Relaxed structures from a DFT study of W (Im-3m); in biaxial tension in (110)

They can include metastable forms, forms that only their symmetry keeps from distorting, and reference structures, such as a clean host or a free molecule. Many lattices were held, and may come from another functional.

The crystal (W), relaxed in r2SCAN with its biaxial tensile strain held at 0.8% and its other strains free:
{"group": "Fmmm", "cell": {"a": 3.192, "b": 4.45, "c": 4.515}, "sites": [["W", "4a", 0, 0, 0]]}

The crystal (W), relaxed in r2SCAN with its biaxial tensile strain held at 2% and its other strains free:
{"group": "Fmmm", "cell": {"a": 3.23, "b": 4.406, "c": 4.568}, "sites": [["W", "4a", 0, 0, 0]]}

The crystal (W), relaxed in r2SCAN with its biaxial tensile strain held at 4% and its other strains free:
{"group": "Fmmm", "cell": {"a": 3.294, "b": 4.333, "c": 4.658}, "sites": [["W", "4a", 0, 0, 0]]}

The crystal (W), relaxed in r2SCAN with its biaxial tensile strain held at 6% and its other strains free:
{"group": "Fmmm", "cell": {"a": 3.357, "b": 4.257, "c": 4.747}, "sites": [["W", "4a", 0, 0, 0]]}

The crystal (W), relaxed in r2SCAN with its biaxial tensile strain held at 8% and its other strains free:
{"group": "Fmmm", "cell": {"a": 3.42, "b": 4.174, "c": 4.837}, "sites": [["W", "4a", 0, 0, 0]]}

The crystal (W), relaxed in r2SCAN with its biaxial tensile strain held at 12% and its other strains free:
{"group": "Fmmm", "cell": {"a": 3.547, "b": 3.974, "c": 5.016}, "sites": [["W", "4a", 0, 0, 0]]}

The crystal (W), relaxed in r2SCAN with its biaxial tensile strain held at 14% and its other strains free:
{"group": "Fmmm", "cell": {"a": 3.61, "b": 3.849, "c": 5.106}, "sites": [["W", "4a", 0, 0, 0]]}

The crystal (W), relaxed in r2SCAN with its biaxial tensile strain held at 10% and its other strains free:
{"group": "Fmmm", "cell": {"a": 3.484, "b": 4.08, "c": 4.927}, "sites": [["W", "4a", 0, 0, 0]]}

The crystal (W), relaxed in PBEsol with its biaxial tensile strain held at 0.8% and its other strains free:
{"group": "Fmmm", "cell": {"a": 3.179, "b": 4.43, "c": 4.495}, "sites": [["W", "4a", 0, 0, 0]]}

The crystal (W), relaxed in PBEsol with its biaxial tensile strain held at 2% and its other strains free:
{"group": "Fmmm", "cell": {"a": 3.217, "b": 4.386, "c": 4.549}, "sites": [["W", "4a", 0, 0, 0]]}

The crystal (W), relaxed in PBEsol with its biaxial tensile strain held at 4% and its other strains free:
{"group": "Fmmm", "cell": {"a": 3.28, "b": 4.311, "c": 4.638}, "sites": [["W", "4a", 0, 0, 0]]}

The crystal (W), relaxed in PBEsol with its biaxial tensile strain held at 6% and its other strains free:
{"group": "Fmmm", "cell": {"a": 3.343, "b": 4.235, "c": 4.727}, "sites": [["W", "4a", 0, 0, 0]]}

The crystal (W), relaxed in PBEsol with its biaxial tensile strain held at 8% and its other strains free:
{"group": "Fmmm", "cell": {"a": 3.406, "b": 4.153, "c": 4.817}, "sites": [["W", "4a", 0, 0, 0]]}

The crystal (W), relaxed in PBEsol with its biaxial tensile strain held at 10% and its other strains free:
{"group": "Fmmm", "cell": {"a": 3.469, "b": 4.061, "c": 4.906}, "sites": [["W", "4a", 0, 0, 0]]}

The crystal (W), relaxed in PBEsol with its biaxial tensile strain held at 12% and its other strains free:
{"group": "Fmmm", "cell": {"a": 3.532, "b": 3.956, "c": 4.995}, "sites": [["W", "4a", 0, 0, 0]]}

The crystal (W), relaxed in PBEsol with its biaxial tensile strain held at 14% and its other strains free:
{"group": "Fmmm", "cell": {"a": 3.595, "b": 3.834, "c": 5.084}, "sites": [["W", "4a", 0, 0, 0]]}

The crystal (W), relaxed in PBEsol with its biaxial tensile strain held at 10.76% and its other strains free:
{"group": "Fmmm", "cell": {"a": 3.493, "b": 4.023, "c": 4.94}, "sites": [["W", "4a", 0, 0, 0]]}

The crystal (W), relaxed in RPBE with its biaxial tensile strain held at 0.8% and its other strains free:
{"group": "Fmmm", "cell": {"a": 3.221, "b": 4.49, "c": 4.556}, "sites": [["W", "4a", 0, 0, 0]]}

The crystal (W), relaxed in RPBE with its biaxial tensile strain held at 2% and its other strains free:
{"group": "Fmmm", "cell": {"a": 3.26, "b": 4.446, "c": 4.61}, "sites": [["W", "4a", 0, 0, 0]]}

The crystal (W), relaxed in RPBE with its biaxial tensile strain held at 4% and its other strains free:
{"group": "Fmmm", "cell": {"a": 3.324, "b": 4.372, "c": 4.7}, "sites": [["W", "4a", 0, 0, 0]]}

The crystal (W), relaxed in RPBE with its biaxial tensile strain held at 6% and its other strains free:
{"group": "Fmmm", "cell": {"a": 3.387, "b": 4.296, "c": 4.791}, "sites": [["W", "4a", 0, 0, 0]]}

The crystal (W), relaxed in RPBE with its biaxial tensile strain held at 8% and its other strains free:
{"group": "Fmmm", "cell": {"a": 3.451, "b": 4.213, "c": 4.881}, "sites": [["W", "4a", 0, 0, 0]]}

The crystal (W), relaxed in RPBE with its biaxial tensile strain held at 10% and its other strains free:
{"group": "Fmmm", "cell": {"a": 3.515, "b": 4.12, "c": 4.971}, "sites": [["W", "4a", 0, 0, 0]]}

The crystal (W), relaxed in RPBE with its biaxial tensile strain held at 12% and its other strains free:
{"group": "Fmmm", "cell": {"a": 3.579, "b": 4.017, "c": 5.062}, "sites": [["W", "4a", 0, 0, 0]]}

The crystal (W), relaxed in RPBE with its biaxial tensile strain held at 14% and its other strains free:
{"group": "Fmmm", "cell": {"a": 3.643, "b": 3.894, "c": 5.152}, "sites": [["W", "4a", 0, 0, 0]]}

The crystal (W), relaxed in RPBE with its biaxial tensile strain held at 10.84% and its other strains free:
{"group": "Fmmm", "cell": {"a": 3.542, "b": 4.078, "c": 5.009}, "sites": [["W", "4a", 0, 0, 0]]}
